RaPbSe2 (R-3m)

This crystal was derived from RaSrSe2 (R-3m; itself a constructed crystal) by replacing Sr by Pb.

Method
HSE06: hybrid DFT (our DFT code), gave the structure
r2SCAN: meta-GGA DFT (our DFT code), relaxed for itself
r2SCAN+SOC: meta-GGA DFT (our DFT code), relaxed for itself
PET-MAD-S 1.6: machine-learned potential, relaxed for itself

Computing times, on virtual CPUs of a shared AMD EPYC server
Method | k-points | One run
HSE06 (our DFT code) | 8×8×8 | 40 s on 12 CPUs
r2SCAN (our DFT code) | 8×8×8 | 44 s on 1 CPU
r2SCAN+SOC (our DFT code) | 8×8×8 | 57 s on 2 CPUs
DD-r2SCANH (VASP) | 4×4×4 | not given
PET-MAD-S 1.6 | n/a | under 1 s on 1 CPU
One run is the wall time to compute the 4-atom cell from scratch, at fixed geometry with those k-points, plus any analysis of its bands, orbitals and charges, which differs between methods. One run of DD-r2SCANH (VASP) leaves out the run for its permittivity.

Structure
data_RaPbSe2
_symmetry_space_group_name_H-M 'R-3m'
_symmetry_Int_Tables_number 166
_cell_length_a 4.601
_cell_length_b 4.601
_cell_length_c 22.499
_cell_angle_alpha 90
_cell_angle_beta 90
_cell_angle_gamma 120
loop_
_atom_site_label
_atom_site_fract_x
_atom_site_fract_y
_atom_site_fract_z
Se1 0 0 0.2431
Pb1 0 0 0.5
Ra1 0 0 0

Ra has 6 Se at 3.34 Å; Pb has 6 Se at 3.16 Å.

Stability
At 0 K, HSE06 finds no imaginary vibration at the zone centre.

Properties
Property | HSE06 | r2SCAN | r2SCAN+SOC | PET-MAD-S 1.6
Band gap (eV) | 2.12 | 1.82 | 1.39 | n/a
Formation energy (eV/atom) | −1.334 | −1.429 | −1.368 | −1.403
Volume per atom (Å³) | 34.38 | 34.58 | 34.51 | 34.82
Bulk modulus (GPa) | n/a | n/a | n/a | 41
Harmonic-mean electron mass (m_e) | n/a | 0.247 | 0.228 | n/a
Shear modulus (GPa) | n/a | n/a | n/a | 22
Debye temperature from elasticity (K) | n/a | n/a | n/a | 180
Highest TO phonon at Γ (cm⁻¹) | 140 | 140 | n/a | 145

In HSE06 the gap is indirect.